Relaxed structures from a DFT study of Si on C's site near the interface of SiO2 on the polar faces of 4H-SiC

They can include metastable forms and reference structures, such as a clean host or a free molecule. Learned potentials proposed many of the starting structures, and made any amorphous part.

A periodic cell (C90H8O63Si121, charge +2, net moment 2 μB), relaxed in r2SCAN:
282
Lattice="11.0972 0 0 -0.4268 11.089 0 -0.8096 0.6209 25.9901" pbc="T T T"
C 4.063 4.633 0.486
C 4.931 1.633 0.623
C 3.178 7.625 0.6
C 10.856 0.105 0.735
C 7.967 1.037 0.701
C 1.888 2.381 0.731
C 7.033 3.884 0.747
C 0.967 5.29 0.688
C 6.17 6.859 0.673
C 8.286 9.022 0.678
C 2.321 10.559 0.728
C 10.014 3.043 0.755
C 9.195 6.054 0.773
C 0.191 8.286 0.774
C 5.308 9.812 0.756
Si 2.76 5.862 1.145
Si 3.626 2.899 1.208
Si 7.035 10.319 1.24
Si 1.461 0.658 1.349
Si 6.592 2.171 1.317
Si 5.74 5.131 1.269
Si 7.854 7.33 1.334
Si 4.883 8.084 1.306
Si 1.903 8.822 1.314
Si 4.034 11.042 1.331
Si 0.599 3.57 1.358
Si 8.737 4.309 1.361
Si -0.22 6.599 1.419
Si 9.986 9.501 1.355
Si 9.638 1.357 1.467
C 3.622 2.897 3.136
C 2.752 5.844 3.098
C 1.473 0.665 3.232
C 6.604 2.146 3.205
C 0.619 3.606 3.235
C 8.741 4.357 3.233
C 5.735 5.109 3.17
C 7.885 7.314 3.215
C 4.887 8.064 3.191
C 1.907 8.802 3.204
C 10.008 9.518 3.239
C 7.043 10.305 3.164
C 4.04 11.029 3.213
C 9.611 1.382 3.303
C -0.217 6.569 3.265
Si 6.177 0.423 3.827
Si 3.187 1.175 3.822
Si 5.314 3.386 3.807
Si 2.339 4.129 3.786
Si 7.441 5.59 3.835
Si 4.453 6.337 3.801
Si 1.503 7.074 3.83
Si 6.595 8.57 3.817
Si 3.61 9.297 3.831
Si 0.217 1.892 3.897
Si 8.312 2.631 3.853
Si 10.448 4.841 3.868
Si 9.586 7.806 3.874
Si 0.625 10.026 3.859
Si 8.731 10.749 3.878
C 6.179 0.412 5.722
C 3.19 1.168 5.727
C 8.323 2.635 5.729
C 5.322 3.38 5.709
C 2.337 4.134 5.694
C 7.448 5.593 5.732
C 4.459 6.336 5.711
C 1.496 7.072 5.729
C 6.596 8.562 5.722
C 3.609 9.282 5.72
C 0.212 1.895 5.777
C 10.449 4.85 5.751
C 9.59 7.806 5.759
C 0.628 10.029 5.76
C 8.731 10.754 5.764
Si 6.618 2.143 6.311
Si 3.604 2.905 6.32
Si 5.736 5.105 6.345
Si 4.039 10.999 6.326
Si 1.492 0.667 6.387
Si 9.591 1.395 6.368
Si 0.645 3.629 6.362
Si 8.738 4.361 6.354
Si 2.765 5.843 6.362
Si -0.211 6.577 6.359
Si 7.871 7.325 6.354
Si 4.889 8.058 6.353
Si 1.912 8.792 6.371
Si 10.018 9.531 6.388
Si 7.021 10.277 6.38
C 6.63 2.14 8.181
C 3.596 2.912 8.209
C 8.743 4.36 8.24
C 5.733 5.105 8.244
C -0.207 6.582 8.24
C 7.867 7.333 8.236
C 4.032 10.979 8.21
C 1.492 0.672 8.292
C 9.59 1.394 8.25
C 0.651 3.631 8.251
C 2.761 5.842 8.27
C 4.89 8.055 8.258
C 1.91 8.792 8.269
C 10.017 9.537 8.278
C 7.017 10.283 8.286
Si 4.899 1.647 8.667
Si 10.047 3.109 8.845
Si 7.011 3.858 8.825
Si 9.17 6.118 8.825
Si 7.886 0.924 8.9
Si 1.921 2.408 8.91
Si 4.033 4.61 8.906
Si 1.056 5.35 8.907
Si 6.17 6.827 8.888
Si 3.191 7.565 8.912
Si 0.201 8.3 8.898
Si 8.302 9.048 8.904
Si 5.31 9.774 8.91
Si 2.339 10.512 8.903
Si -0.653 11.267 8.904
C 10.053 3.102 10.717
C 7.027 3.886 10.694
C 9.173 6.136 10.681
C 7.916 0.919 10.834
C 1.889 2.424 10.839
C 4.027 4.662 10.836
C 1.05 5.352 10.827
C 6.177 6.816 10.791
C 3.188 7.58 10.828
C 0.179 8.288 10.794
C 8.296 9.052 10.804
C 5.324 9.728 10.832
C 2.29 10.477 10.808
C -0.651 11.273 10.803
Si 4.883 1.643 10.875
Si 8.767 4.394 11.128
Si 1.48 0.673 11.435
Si 5.778 5.1 11.42
Si -0.261 6.573 11.415
Si 7.885 7.307 11.404
Si 1.861 8.773 11.443
Si 10.012 9.544 11.412
Si 9.632 1.428 11.479
Si 0.58 3.649 11.485
Si 2.741 5.885 11.485
Si 4.907 8.02 11.488
Si 7.021 10.275 11.465
Si 6.875 2.275 11.612
Si 3.953 10.745 11.625
Si 3.43 3.105 11.683
C 8.743 4.334 12.858
C 1.487 0.682 13.287
C 5.819 5.078 13.3
C -0.286 6.543 13.317
C 7.903 7.274 13.3
C 1.872 8.793 13.32
C 10.018 9.564 13.281
C 7.022 10.279 13.348
C 0.562 3.636 13.434
C 2.773 5.865 13.394
C 4.917 8.043 13.432
C 9.598 1.455 13.456
C 6.664 2.185 13.496
C 4.009 10.927 13.507
C 3.556 2.958 13.585
Si 7.644 5.449 13.832
Si 10.202 4.815 13.886
Si 1.409 7.081 13.942
Si 9.594 7.825 13.876
Si 0.615 10.048 13.919
Si 6.178 0.405 14.024
Si 3.158 1.137 14.022
Si 0.237 1.879 14.027
Si 8.4 2.898 13.977
Si 5.362 3.431 14.038
Si 4.549 6.296 13.967
Si 6.661 8.522 13.992
Si 8.733 10.776 13.961
Si 2.21 4.229 14.136
Si 3.543 9.177 14.114
C 8.752 4.448 15.192
H 1.247 7.149 15.388
O 9.534 7.955 15.503
O 6.05 0.413 15.628
O 2.954 1.02 15.644
O 4.77 6.159 15.59
O 6.985 8.563 15.619
O 0.661 10.223 15.559
O 8.73 10.52 15.587
O 0.44 1.674 15.679
O 5.538 3.646 15.657
O 1.899 4.527 15.723
O 3.294 8.882 15.706
Si 8.48 9.011 16.17
Si 1.522 0.548 16.271
H 8.74 4.501 16.278
Si 5.161 4.925 16.586
Si 6.222 0.737 17.195
H 10.424 1.821 17.154
Si 2.353 5.13 17.174
O 2.404 6.742 17.176
Si 3.06 8.227 17.191
O 7.456 1.77 17.32
O 3.837 4.547 17.425
O 6.235 5.313 17.716
O 8.74 8.961 17.733
O 4.888 1.455 17.78
O 4.534 8.159 17.829
O 6.072 10.391 17.905
O 1.211 11.514 17.865
O 10.017 1.546 17.985
O 2.082 9.119 18.113
Si 8.597 2.161 18.402
O 1.466 4.553 18.389
O 8.699 3.785 18.515
O 8.938 6.485 18.714
Si 5.565 9.055 18.681
Si 8.38 7.987 18.974
Si 1.462 10.338 18.985
O 6.769 8.059 19.087
Si 4.555 2.209 19.184
O 2.989 2.583 19.31
Si 5.874 5.044 19.319
O 5.48 3.485 19.444
Si 8.699 5.078 19.497
Si 1.873 3.669 19.704
O 0.037 10.031 19.66
O 8.138 1.458 19.785
H 4.821 5.927 19.809
O 4.82 9.542 20.012
O 7.234 5.228 20.176
O 2.481 10.682 20.214
O 4.97 1.153 20.325
O 0.527 2.956 20.254
O 9.037 8.59 20.305
O 9.816 4.864 20.636
Si 4.038 10.76 20.703
Si 10.074 9.708 20.833
O 2.43 4.629 20.915
Si 8.649 1.176 21.286
Si -0.529 3.598 21.316
O 9.238 11.001 21.328
O 9.486 2.492 21.746
O 1.052 6.707 21.745
O -0.228 9.05 22.084
O 7.336 0.929 22.22
Si 1.635 5.254 22.185
O 4.501 10.656 22.253
O 0.384 4.238 22.522
Si 0.196 7.653 22.739
Si 5.614 11.516 23.07
O 9.96 6.809 23.178
O 2.511 5.53 23.522
O 5.227 1.568 23.843
O 1.138 7.922 24.04
O 8.823 4.464 24.081
O 4.102 3.704 24.201
O 3.946 8.181 24.247
O 2.613 1.591 24.345
O 9.774 2.031 24.301
O 5.086 5.984 24.294
O 6.697 8.233 24.26
O 2.401 10.118 24.313
O 8.714 10.369 24.311
O 6.158 10.643 24.31
O 0.003 11.227 24.307
Si 9.586 5.878 24.427
Si 3.679 5.18 24.584
Si 4.067 2.209 24.726
Si 2.448 8.561 24.733
Si 5.33 7.51 24.788
Si 7.324 9.664 24.809
Si 1.503 11.318 24.869
Si 9.638 11.619 24.855
Si 8.8 3.117 25.014
O 7.449 2.132 25.303
O -0.105 5.692 25.27
O 8.565 6.771 25.34
H 0.995 3.015 25.625
H 6.254 4.494 25.642
H -0.643 8.858 25.669
H 4.466 10.442 25.654

A periodic cell (C90H8O63Si121), relaxed in r2SCAN:
282
Lattice="11.0972 0 0 -0.4268 11.089 0 -0.8096 0.6209 25.9901" pbc="T T T"
C 4.067 4.635 0.491
C 4.934 1.634 0.629
C 3.177 7.624 0.609
C 10.855 0.107 0.743
C 7.966 1.038 0.716
C 1.89 2.381 0.738
C 0.976 5.3 0.709
C 6.165 6.861 0.68
C 8.283 9.023 0.686
C 2.322 10.558 0.736
C 10.017 3.049 0.765
C 7.038 3.888 0.756
C 9.188 6.065 0.796
C 0.187 8.287 0.783
C 5.309 9.813 0.764
Si 3.629 2.898 1.215
Si 2.759 5.854 1.151
Si 6.601 2.173 1.325
Si 5.745 5.129 1.276
Si 7.859 7.319 1.337
Si 4.884 8.082 1.313
Si 1.899 8.816 1.321
Si 7.039 10.317 1.25
Si 4.038 11.04 1.34
Si 1.463 0.659 1.357
Si 0.608 3.577 1.361
Si 8.742 4.317 1.369
Si -0.221 6.584 1.417
Si 9.989 9.497 1.361
Si 9.639 1.361 1.473
C 3.623 2.899 3.141
C 2.755 5.845 3.104
C 1.473 0.666 3.238
C 6.603 2.149 3.212
C 0.621 3.607 3.239
C 8.741 4.358 3.241
C 5.735 5.111 3.175
C 7.881 7.318 3.221
C 4.886 8.067 3.197
C 1.907 8.803 3.209
C 10.006 9.519 3.244
C 7.042 10.308 3.172
C 4.04 11.032 3.219
C 9.611 1.384 3.308
C -0.217 6.572 3.271
Si 6.179 0.425 3.835
Si 3.189 1.176 3.831
Si 5.316 3.387 3.817
Si 2.34 4.13 3.793
Si 7.443 5.593 3.84
Si 4.454 6.338 3.807
Si 1.5 7.072 3.833
Si 6.597 8.569 3.823
Si 3.61 9.297 3.837
Si 0.218 1.894 3.902
Si 8.312 2.633 3.861
Si 10.45 4.844 3.873
Si 9.587 7.803 3.876
Si 0.625 10.026 3.864
Si 8.732 10.749 3.883
C 6.179 0.414 5.726
C 3.19 1.171 5.731
C 8.321 2.636 5.735
C 5.32 3.381 5.716
C 2.337 4.136 5.697
C 7.446 5.595 5.735
C 4.459 6.337 5.715
C 1.495 7.074 5.731
C 6.595 8.565 5.727
C 3.61 9.285 5.724
C 0.212 1.898 5.78
C 10.448 4.852 5.754
C 9.589 7.808 5.761
C 0.628 10.031 5.763
C 8.73 10.756 5.768
Si 6.615 2.143 6.326
Si 3.603 2.908 6.334
Si 4.039 11.002 6.338
Si 1.493 0.67 6.394
Si 9.591 1.397 6.375
Si 0.644 3.632 6.367
Si 8.736 4.363 6.36
Si 5.734 5.106 6.353
Si 2.764 5.846 6.368
Si -0.212 6.579 6.362
Si 7.869 7.327 6.358
Si 4.889 8.06 6.359
Si 1.912 8.795 6.375
Si 10.017 9.533 6.392
Si 7.02 10.279 6.388
C 6.627 2.138 8.191
C 3.593 2.914 8.213
C 8.74 4.362 8.239
C 5.731 5.104 8.246
C -0.209 6.585 8.24
C 7.866 7.334 8.238
C 4.034 10.983 8.216
C 1.495 0.676 8.292
C 9.592 1.396 8.252
C 0.648 3.635 8.25
C 2.76 5.846 8.271
C 4.891 8.056 8.26
C 1.91 8.796 8.269
C 10.018 9.54 8.28
C 7.019 10.284 8.29
Si 4.891 1.653 8.7
Si 10.044 3.114 8.85
Si 7.008 3.855 8.837
Si 9.169 6.117 8.829
Si 7.89 0.925 8.914
Si 1.916 2.415 8.921
Si 4.03 4.612 8.915
Si 1.055 5.352 8.909
Si 6.169 6.824 8.892
Si 3.19 7.568 8.915
Si 0.201 8.302 8.9
Si 8.302 9.049 8.907
Si 5.311 9.776 8.918
Si 2.343 10.517 8.911
Si -0.648 11.271 8.909
C 10.039 3.109 10.715
C 7.034 3.883 10.697
C 9.175 6.134 10.683
C 7.961 0.909 10.838
C 1.852 2.439 10.842
C 4.016 4.677 10.837
C 1.047 5.356 10.826
C 6.179 6.803 10.793
C 3.187 7.586 10.828
C 0.184 8.288 10.794
C 8.304 9.047 10.805
C 5.335 9.712 10.834
C 2.297 10.479 10.81
C -0.63 11.272 10.804
Si 4.89 1.653 10.905
Si 8.755 4.386 11.127
Si 1.496 0.68 11.424
Si 5.775 5.08 11.408
Si -0.258 6.572 11.409
Si 7.888 7.301 11.399
Si 1.87 8.782 11.434
Si 10.021 9.547 11.405
Si 9.643 1.42 11.462
Si 0.571 3.643 11.468
Si 2.749 5.885 11.471
Si 4.916 8.015 11.476
Si 7.03 10.278 11.454
Si 6.857 2.232 11.585
Si 3.435 3.076 11.641
Si 3.976 10.757 11.603
C 8.749 4.34 12.859
C 1.495 0.683 13.285
C 5.821 5.075 13.297
C -0.282 6.545 13.314
C 7.906 7.275 13.299
C 1.877 8.795 13.317
C 10.023 9.566 13.279
C 7.029 10.279 13.345
C 0.563 3.639 13.431
C 2.775 5.868 13.388
C 4.921 8.04 13.429
C 9.609 1.457 13.452
C 6.684 2.187 13.502
C 4.018 10.926 13.504
C 3.555 2.96 13.582
Si 7.647 5.445 13.827
Si 10.207 4.814 13.88
Si 1.416 7.081 13.93
Si 9.599 7.824 13.866
Si 0.624 10.05 13.907
Si 8.74 10.783 13.949
Si 6.186 0.414 14.011
Si 3.169 1.143 14.007
Si 0.243 1.882 14.014
Si 8.402 2.896 13.966
Si 5.364 3.419 14.017
Si 4.551 6.291 13.952
Si 6.664 8.524 13.981
Si 2.221 4.222 14.115
Si 3.552 9.183 14.098
C 8.761 4.446 15.191
H 1.253 7.153 15.377
O 9.539 7.956 15.499
O 6.06 0.403 15.627
O 2.964 1.019 15.639
O 5.534 3.636 15.648
O 4.765 6.156 15.586
O 6.987 8.565 15.616
O 0.668 10.219 15.556
O 8.735 10.524 15.583
O 0.443 1.671 15.677
O 1.911 4.528 15.715
O 3.304 8.885 15.701
Si 8.484 9.013 16.152
Si 1.532 0.548 16.253
H 8.752 4.507 16.276
Si 5.163 4.918 16.565
H 10.406 1.776 17.11
Si 6.221 0.739 17.182
Si 2.363 5.13 17.156
O 2.414 6.743 17.183
Si 3.067 8.227 17.174
O 7.449 1.777 17.329
O 3.846 4.548 17.428
O 6.239 5.305 17.702
O 8.742 8.961 17.722
O 4.886 1.456 17.775
O 4.538 8.164 17.829
O 6.074 10.402 17.915
O 1.217 11.511 17.855
O 10.019 1.548 17.967
O 2.091 9.114 18.112
Si 8.603 2.159 18.395
O 1.476 4.559 18.381
O 8.705 3.782 18.528
O 8.941 6.486 18.717
Si 5.569 9.06 18.677
Si 8.384 7.992 18.962
Si 1.471 10.338 18.972
O 6.773 8.065 19.086
Si 4.555 2.211 19.175
O 2.989 2.584 19.313
Si 5.871 5.044 19.299
O 5.479 3.486 19.444
Si 8.696 5.08 19.5
Si 1.875 3.679 19.695
O 0.05 10.031 19.662
O 8.156 1.452 19.783
H 4.82 5.929 19.791
O 4.828 9.542 20.015
O 0.525 2.969 20.243
O 7.227 5.231 20.167
O 2.49 10.684 20.205
O 4.974 1.155 20.318
O 9.044 8.595 20.294
O 9.808 4.869 20.646
Si 4.046 10.763 20.701
Si 10.084 9.704 20.832
O 2.432 4.635 20.91
Si 8.659 1.172 21.287
Si -0.526 3.603 21.317
O 9.249 10.998 21.328
O 9.496 2.489 21.743
O 1.051 6.703 21.749
O -0.226 9.038 22.082
O 7.34 0.929 22.213
Si 1.643 5.254 22.19
O 4.508 10.664 22.251
O 0.395 4.232 22.518
Si 0.195 7.644 22.753
Si 5.62 11.524 23.077
O 9.963 6.803 23.19
O 2.524 5.53 23.518
O 5.227 1.581 23.833
O 1.142 7.918 24.043
O 8.834 4.462 24.084
O 4.096 3.704 24.204
O 2.623 1.582 24.347
O 9.778 2.034 24.306
O 5.086 5.988 24.296
O 3.941 8.18 24.252
O 6.682 8.248 24.258
O 2.393 10.114 24.316
O 8.712 10.376 24.315
O 6.164 10.656 24.313
O 0.003 11.233 24.313
Si 9.591 5.88 24.456
Si 3.681 5.181 24.6
Si 4.071 2.21 24.738
Si 5.328 7.513 24.803
Si 2.447 8.56 24.752
Si 7.323 9.668 24.824
Si 1.503 11.316 24.884
Si 9.638 11.625 24.87
Si 8.804 3.123 25.029
O 7.455 2.137 25.307
O -0.093 5.666 25.269
O 8.549 6.768 25.338
H 0.999 3.012 25.632
H 6.261 4.499 25.651
H -0.646 8.861 25.678
H 4.467 10.443 25.662

A periodic cell (C90H8O63Si121, charge +1, net moment 1 μB), relaxed in r2SCAN:
282
Lattice="11.0972 0 0 -0.4268 11.089 0 -0.8096 0.6209 25.9901" pbc="T T T"
C 4.067 4.634 0.489
C 4.934 1.634 0.627
C 3.177 7.623 0.607
C 10.855 0.106 0.741
C 7.966 1.036 0.713
C 1.89 2.38 0.736
C 0.976 5.299 0.706
C 6.166 6.861 0.678
C 8.284 9.021 0.684
C 2.322 10.557 0.734
C 10.017 3.048 0.763
C 7.038 3.887 0.754
C 9.188 6.064 0.795
C 0.187 8.285 0.781
C 5.308 9.812 0.762
Si 2.759 5.853 1.144
Si 3.629 2.897 1.208
Si 7.04 10.316 1.243
Si 6.601 2.172 1.318
Si 5.745 5.129 1.269
Si 7.859 7.318 1.331
Si 4.885 8.081 1.307
Si 1.899 8.815 1.315
Si 4.037 11.039 1.333
Si 1.463 0.657 1.351
Si 0.608 3.576 1.355
Si 8.743 4.316 1.363
Si -0.22 6.583 1.412
Si 9.989 9.495 1.355
Si 9.64 1.359 1.468
C 3.623 2.897 3.139
C 2.756 5.844 3.103
C 1.473 0.665 3.236
C 6.603 2.149 3.21
C 0.621 3.606 3.238
C 8.742 4.357 3.239
C 5.736 5.111 3.173
C 7.881 7.316 3.22
C 4.886 8.066 3.194
C 1.907 8.802 3.208
C 10.006 9.518 3.243
C 7.042 10.306 3.17
C 4.04 11.03 3.216
C 9.611 1.383 3.306
C -0.217 6.57 3.271
Si 6.179 0.424 3.826
Si 3.188 1.175 3.822
Si 5.317 3.387 3.807
Si 2.34 4.129 3.785
Si 7.444 5.592 3.833
Si 4.454 6.337 3.799
Si 1.501 7.07 3.827
Si 6.597 8.568 3.815
Si 3.61 9.295 3.828
Si 0.218 1.893 3.895
Si 8.313 2.632 3.853
Si 10.451 4.843 3.867
Si 9.587 7.802 3.87
Si 0.625 10.024 3.857
Si 8.732 10.748 3.876
C 6.178 0.414 5.723
C 3.189 1.169 5.729
C 8.322 2.636 5.732
C 5.321 3.381 5.712
C 2.338 4.135 5.697
C 7.448 5.594 5.735
C 4.46 6.336 5.714
C 1.496 7.072 5.731
C 6.595 8.563 5.726
C 3.609 9.283 5.721
C 0.211 1.896 5.78
C 10.449 4.851 5.754
C 9.59 7.807 5.76
C 0.628 10.029 5.762
C 8.73 10.755 5.767
Si 6.616 2.144 6.311
Si 3.605 2.906 6.32
Si 5.736 5.106 6.344
Si 4.038 10.999 6.324
Si 1.492 0.668 6.385
Si 9.59 1.396 6.366
Si 0.644 3.63 6.36
Si 8.738 4.362 6.352
Si 2.766 5.844 6.36
Si -0.211 6.578 6.355
Si 7.87 7.327 6.351
Si 4.889 8.059 6.351
Si 1.912 8.793 6.367
Si 10.016 9.532 6.385
Si 7.02 10.278 6.378
C 6.628 2.142 8.183
C 3.596 2.913 8.212
C 8.743 4.362 8.241
C 5.733 5.106 8.246
C -0.207 6.583 8.241
C 7.867 7.334 8.237
C 4.031 10.98 8.209
C 1.492 0.673 8.293
C 9.589 1.396 8.252
C 0.651 3.632 8.253
C 2.762 5.843 8.272
C 4.89 8.056 8.259
C 1.909 8.792 8.269
C 10.016 9.539 8.28
C 7.016 10.285 8.287
Si 4.898 1.645 8.67
Si 10.046 3.111 8.844
Si 7.011 3.858 8.827
Si 9.17 6.119 8.824
Si 7.885 0.925 8.899
Si 1.921 2.409 8.909
Si 4.034 4.61 8.905
Si 1.057 5.351 8.905
Si 6.17 6.828 8.886
Si 3.19 7.566 8.909
Si 0.2 8.3 8.896
Si 8.3 9.05 8.902
Si 5.308 9.776 8.908
Si 2.338 10.512 8.902
Si -0.654 11.268 8.903
C 10.053 3.105 10.718
C 7.038 3.895 10.694
C 9.175 6.141 10.682
C 7.919 0.923 10.835
C 1.889 2.425 10.841
C 4.029 4.662 10.837
C 1.051 5.353 10.828
C 6.176 6.819 10.792
C 3.187 7.581 10.829
C 0.177 8.288 10.794
C 8.294 9.056 10.804
C 5.322 9.73 10.832
C 2.283 10.471 10.808
C -0.651 11.276 10.804
Si 4.887 1.643 10.877
Si 8.767 4.399 11.128
Si 1.48 0.673 11.431
Si 5.782 5.102 11.416
Si -0.261 6.575 11.413
Si 7.885 7.311 11.401
Si 1.858 8.774 11.439
Si 10.011 9.547 11.409
Si 9.629 1.431 11.475
Si 0.581 3.65 11.483
Si 2.744 5.886 11.482
Si 4.907 8.024 11.483
Si 7.017 10.282 11.46
Si 6.861 2.281 11.604
Si 3.945 10.755 11.615
Si 3.432 3.105 11.679
C 8.749 4.339 12.859
C 1.488 0.683 13.287
C 5.821 5.081 13.299
C -0.284 6.545 13.317
C 7.903 7.278 13.299
C 1.872 8.794 13.321
C 10.018 9.567 13.28
C 7.022 10.283 13.347
C 0.564 3.638 13.435
C 2.775 5.867 13.394
C 4.917 8.046 13.432
C 9.6 1.458 13.457
C 6.671 2.191 13.499
C 4.008 10.929 13.506
C 3.558 2.959 13.584
Si 7.647 5.451 13.83
Si 10.204 4.817 13.886
Si 1.411 7.083 13.939
Si 9.595 7.827 13.873
Si 0.616 10.049 13.916
Si 6.178 0.412 14.018
Si 3.16 1.139 14.019
Si 0.237 1.88 14.024
Si 8.401 2.901 13.975
Si 5.365 3.432 14.034
Si 4.551 6.298 13.963
Si 6.661 8.526 13.988
Si 8.733 10.781 13.957
Si 2.214 4.229 14.132
Si 3.545 9.182 14.109
C 8.755 4.45 15.193
H 1.25 7.149 15.386
O 9.535 7.957 15.501
O 6.051 0.416 15.626
O 2.954 1.023 15.644
O 4.77 6.163 15.589
O 6.985 8.566 15.617
O 0.662 10.223 15.559
O 8.73 10.523 15.586
O 0.439 1.674 15.68
O 5.536 3.648 15.656
O 1.906 4.527 15.723
O 3.296 8.886 15.705
Si 8.481 9.013 16.165
Si 1.523 0.549 16.268
H 8.743 4.507 16.279
Si 5.163 4.929 16.582
H 10.416 1.812 17.14
Si 6.222 0.739 17.191
Si 2.357 5.133 17.171
O 2.406 6.745 17.178
Si 3.063 8.23 17.186
O 7.454 1.773 17.324
O 3.842 4.553 17.428
O 6.239 5.315 17.713
O 8.741 8.96 17.729
O 4.887 1.456 17.778
O 4.536 8.161 17.828
O 6.074 10.394 17.903
O 1.213 11.513 17.863
O 10.017 1.548 17.979
O 2.086 9.12 18.114
Si 8.599 2.161 18.403
O 1.47 4.557 18.387
O 8.7 3.785 18.52
O 8.94 6.485 18.715
Si 5.567 9.058 18.68
Si 8.382 7.989 18.971
Si 1.466 10.339 18.985
O 6.771 8.062 19.086
Si 4.556 2.211 19.182
O 2.991 2.588 19.308
Si 5.876 5.045 19.315
O 5.484 3.486 19.439
Si 8.701 5.079 19.502
Si 1.875 3.675 19.704
O 0.042 10.03 19.663
O 8.145 1.454 19.786
H 4.823 5.927 19.805
O 4.822 9.546 20.01
O 0.528 2.96 20.248
O 7.234 5.23 20.175
O 2.487 10.685 20.213
O 4.972 1.155 20.322
O 9.04 8.592 20.301
O 9.819 4.865 20.639
Si 4.044 10.764 20.707
Si 10.079 9.704 20.839
O 2.433 4.635 20.912
Si 8.654 1.173 21.29
Si -0.524 3.599 21.32
O 9.244 10.999 21.327
O 9.492 2.491 21.741
O 1.05 6.704 21.748
O -0.227 9.041 22.086
O 7.338 0.929 22.216
Si 1.641 5.256 22.191
O 4.51 10.659 22.253
O 0.396 4.232 22.519
Si 0.194 7.644 22.753
Si 5.619 11.521 23.08
O 9.962 6.803 23.188
O 2.523 5.532 23.519
O 5.225 1.578 23.834
O 1.141 7.917 24.045
O 8.832 4.463 24.083
O 4.096 3.703 24.202
O 2.619 1.583 24.346
O 9.778 2.034 24.303
O 5.088 5.986 24.296
O 3.942 8.178 24.25
O 6.684 8.246 24.255
O 2.395 10.114 24.314
O 8.712 10.374 24.313
O 6.163 10.654 24.317
O 0.003 11.23 24.311
Si 9.59 5.879 24.453
Si 3.683 5.181 24.595
Si 4.069 2.21 24.734
Si 2.448 8.559 24.746
Si 5.329 7.511 24.797
Si 7.324 9.665 24.82
Si 1.502 11.315 24.879
Si 9.638 11.623 24.865
Si 8.804 3.122 25.024
O 7.455 2.135 25.305
O -0.093 5.662 25.268
O 8.552 6.769 25.337
H 0.998 3.012 25.63
H 6.261 4.499 25.649
H -0.646 8.859 25.676
H 4.466 10.442 25.66
